Relaxed crystal structures

CaHfO3 (Pm-3m), relaxed in r2SCAN+rVV10:
{"group": "Pm-3m", "cell": {"a": 4.073}, "sites": [["Ca", "1b", 0.5, 0.5, 0.5], ["Hf", "1a", 0, 0, 0], ["O", "3d", 0.5, 0, 0]]}
